Computed properties of MgCu4P2 (P42/mnm)

The starting structure is a guess, made by putting other elements into another crystal's structure, and relaxing or resizing it with learned potentials.

The geometry is from r2SCAN (our DFT code, 500 eV cutoff) under symmetry constraints. Single-point runs followed with the hybrid HSE06 (our DFT code). Values from PBEsol (our DFT code) and the machine-learned potential MACE-MPA-0 follow a separate relaxation.

Computing times, on virtual CPUs of a shared AMD EPYC server
Method | k-points | One run
r2SCAN (our DFT code) | 5×5×9 | 49 s on 1 CPU
r2SCAN (VASP) | 5×5×9 | not given
PBEsol (our DFT code) | 5×5×9 | 36 s on 1 CPU
r2SCAN (our DFT code, second run) | 5×5×9 | 39 s on 1 CPU
HSE06 (our DFT code) | 5×5×9 | 61 s on 8 CPUs
HSEsol (our DFT code) | 5×5×9 | 65 s on 8 CPUs
MACE-MPA-0 | n/a | under 1 s on 1 CPU
One run is the wall time to compute the 14-atom cell from scratch, at fixed geometry with those k-points, plus any analysis of its bands, orbitals and charges, which differs between methods.

The formation energy's elemental references include orthorhombic P. HSE06 tends to make a metal's bands too wide and its moments too large, so a GGA is often nearer to measurement. The density of states is a broadened average over interpolated bands, and can be 20% or more from the value at the Fermi level itself.

Tetragonal, P42/mnm (No. 136), with a = 7.114 Å, c = 3.747 Å
Mg 2a (0, 0, 0)
P 4f (0.271, 0.271, 0)
Cu 8i (0.173, 0.576, 0)

Property | r2SCAN | HSE06 | PBEsol | MACE-MPA-0
Formation energy (eV/atom) | −0.263 | n/a | −0.260 | −0.214
Volume per atom (Å³) | 13.54 | n/a | 13.32 | 13.82
Bulk modulus (GPa) | n/a | n/a | 124 | 104
Density of states within 0.4 eV of E_F (states/eV per atom) | 0.14 | 0.09 | 0.17 | n/a
Shear modulus (GPa) | n/a | n/a | 49 | 33
Debye temperature from elasticity (K) | n/a | n/a | 399 | 333
Highest phonon at Γ (cm⁻¹) | n/a | n/a | 370 | 340

It has no band gap in r2SCAN, and the states at the Fermi level are mainly P p and Cu d. It has none in HSE06 or HSEsol either.

At 0 K, PBEsol finds no imaginary vibration at the zone centre.